Relaxed surfaces of LiP4Ga3Sn (P3m1)

Miller indices refer to the conventional cell with roughly a = 3.8 Å, c = 15.0 Å. A slab's termination, or an adsorbate's site, needn't be the most stable one. Unless it was free, the lattice is the bulk crystal's, which may come from another functional.

A (0001) slab (3 Ga, 1 Li, 4 P and 1 Sn atoms), relaxed in r2SCAN+rVV10 with the first 4 atoms held:
9
Lattice="3.8374 0 0 -1.9187 3.3233 0 0 0 26.7584" pbc="T T F"
P 1.919 1.108 11.824
Ga 0 0 12.597
P 0 0 14.963
Ga 0 2.216 15.749
Li 0 0 7.413
P 0 2.216 8.523
Ga 1.919 1.108 9.513
Sn 0 2.216 18.403
P 0 0 19.58

A (11-20) slab (18 Ga, 6 Li, 24 P and 6 Sn atoms), relaxed in r2SCAN+rVV10:
54
Lattice="6.6466 0 0 0 14.99 0 0 0 23.8735" pbc="T T F"
P 1.019 4.712 6.921
P 3.188 7.776 6.89
P 3.182 12.472 6.891
P 5.591 1.39 7.145
Sn 5.186 11.243 7.432
Li 3.74 14.82 7.486
Ga 0.858 2.502 7.604
Ga 3.045 5.558 7.571
Ga 5.165 8.567 7.648
Sn 2.267 11.256 8.912
Li 0.08 0.041 8.957
Ga 4.541 2.276 9.019
Ga 0.072 5.385 8.978
Ga 2.291 8.591 8.952
P 0.055 12.504 8.984
P 2.319 1.397 9.055
P 4.494 4.645 9.106
P 0.082 7.754 9.109
P 1.161 4.654 10.943
P 3.359 7.816 10.938
P 3.34 12.454 10.925
Li 3.396 0.001 11.032
P 5.616 1.415 10.989
Ga 1.193 2.279 10.994
Ga 3.374 5.434 11.025
Ga 5.58 8.608 11.019
Sn 5.584 11.284 10.975
Li 0.073 0.001 12.842
Ga 0.051 5.434 12.849
P 2.292 1.415 12.885
Ga 4.516 2.279 12.88
P 4.484 4.654 12.93
P 0.035 7.816 12.935
Ga 2.257 8.608 12.854
Sn 2.26 11.284 12.899
P 0.016 12.454 12.948
P 5.642 1.397 14.818
P 1.171 4.645 14.767
P 3.406 7.754 14.765
Li 3.404 0.041 14.916
Ga 1.217 2.276 14.854
Ga 3.395 5.385 14.895
Ga 5.615 8.591 14.922
P 3.378 12.504 14.89
Sn 5.59 11.256 14.962
Ga 1.842 8.567 16.225
Ga 4.181 2.502 16.27
Ga 6.368 5.558 16.302
Sn 1.863 11.243 16.442
Li 0.416 14.82 16.387
P 2.268 1.39 16.728
P 4.342 4.712 16.952
P 6.511 7.776 16.983
P 6.505 12.472 16.982

A (01-16) slab (18 Ga, 6 Li, 24 P and 6 Sn atoms), relaxed in r2SCAN+rVV10 with the first 22 atoms held:
54
Lattice="3.8374 0 0 0 24.9458 0 0 0 26.037" pbc="T T F"
P 1.919 17.974 10.872
Ga 0 19.332 10.909
P 1.919 1.139 11.145
Li 0 5.304 11.134
Ga 1.919 11.128 12.604
P 0 9.705 12.655
P 0 15.203 12.715
Sn 0 1.298 12.776
Ga 1.919 16.553 12.763
P 0 20.631 12.869
Ga 1.919 21.988 12.906
P 0 3.795 13.142
Li 1.919 7.961 13.131
Ga 0 13.785 14.601
P 1.919 12.361 14.652
P 1.919 17.859 14.712
Sn 1.919 3.955 14.773
Ga 0 19.209 14.76
P 1.919 23.287 14.866
Ga 0 24.645 14.903
P 1.919 6.451 15.139
Li 0 10.617 15.128
Li 0 22.489 6.651
P 1.919 20.728 7.092
P 0 9.782 8.497
P 0 4.363 8.624
P 0 15.169 8.653
Sn 0 20.796 8.73
Ga 1.919 5.553 9.047
Ga 1.919 10.901 9.139
P 0 23.385 9.099
Li 1.919 2.712 9.186
Ga 1.919 16.287 9.281
Ga 0 8.564 10.527
P 1.919 7.144 10.7
P 1.919 12.579 10.73
Ga 0 13.945 10.698
Sn 1.919 23.55 10.719
P 0 14.98 16.641
Ga 1.919 16.401 16.627
P 0 20.542 16.716
Sn 0 6.729 16.762
Ga 1.919 21.893 16.816
P 0 1.039 16.864
Ga 1.919 2.394 16.965
Li 1.919 13.425 16.991
P 0 9.228 17.333
Ga 0 18.717 18.158
Ga 0 24.186 18.335
Ga 0 4.692 18.48
P 1.919 17.574 18.714
Sn 1.919 8.57 18.946
P 1.919 23.047 18.902
P 1.919 3.536 19.059

A (10-10) slab (24 Ga, 8 Li, 32 P and 8 Sn atoms), relaxed in r2SCAN+rVV10 with the first 24 atoms held:
72
Lattice="7.6748 0 0 0 14.99 0 0 0 26.4654" pbc="T T F"
P 0 1.415 11.571
P 3.837 1.415 11.571
Ga 0 8.595 11.571
Ga 3.837 8.595 11.571
Sn 0 11.257 11.571
Sn 3.837 11.257 11.571
Ga 1.919 2.311 12.679
Ga 5.756 2.311 12.679
P 1.919 4.67 12.679
P 5.756 4.67 12.679
Ga 0 5.443 13.787
Ga 3.837 5.443 13.787
P 0 7.809 13.787
P 3.837 7.809 13.787
P 0 12.464 13.787
P 3.837 12.464 13.787
Li 0 14.976 13.787
Li 3.837 14.976 13.787
P 1.919 1.415 14.894
P 5.756 1.415 14.894
Ga 1.919 8.595 14.894
Ga 5.756 8.595 14.894
Sn 1.919 11.257 14.894
Sn 5.756 11.257 14.894
P 0 8.071 6.846
P 3.837 8.082 6.845
P 0 12.332 6.822
P 3.837 12.334 6.826
Li 0 14.806 7.262
Li 3.837 14.81 7.258
Ga 0 6.157 7.871
Ga 3.837 6.163 7.86
Sn 1.918 11.402 8.058
Sn 5.757 11.402 8.058
P 1.918 1.277 8.168
P 5.757 1.277 8.168
Ga 1.917 8.719 8.191
Ga 5.758 8.719 8.191
Ga 0 2.015 9.255
Ga 3.837 2.011 9.256
P 0 4.543 9.41
P 3.837 4.543 9.39
P 1.919 7.833 10.42
P 5.755 7.833 10.42
P 1.918 12.411 10.427
P 5.756 12.411 10.427
Li 1.919 14.944 10.396
Li 5.756 14.944 10.396
Ga 1.926 5.47 10.498
Ga 5.748 5.47 10.498
P 0 4.633 15.918
Ga 0 2.27 15.957
Ga 3.837 2.342 15.977
P 3.837 4.702 16.081
Li 2.005 14.848 17.029
Li 5.669 14.848 17.029
P 1.905 7.755 17.136
P 5.77 7.755 17.136
Ga 1.821 5.366 17.172
Ga 5.854 5.366 17.172
P 1.934 12.387 17.164
P 5.741 12.387 17.164
Ga 0 9.01 17.682
Ga 3.837 8.963 17.669
P 0 1.175 18.122
P 3.837 1.545 18.263
Sn 3.837 11.444 18.581
Sn 0 11.502 18.581
Ga 1.767 2.57 18.733
Ga 5.908 2.57 18.733
P 1.122 4.688 19.376
P 6.552 4.688 19.376
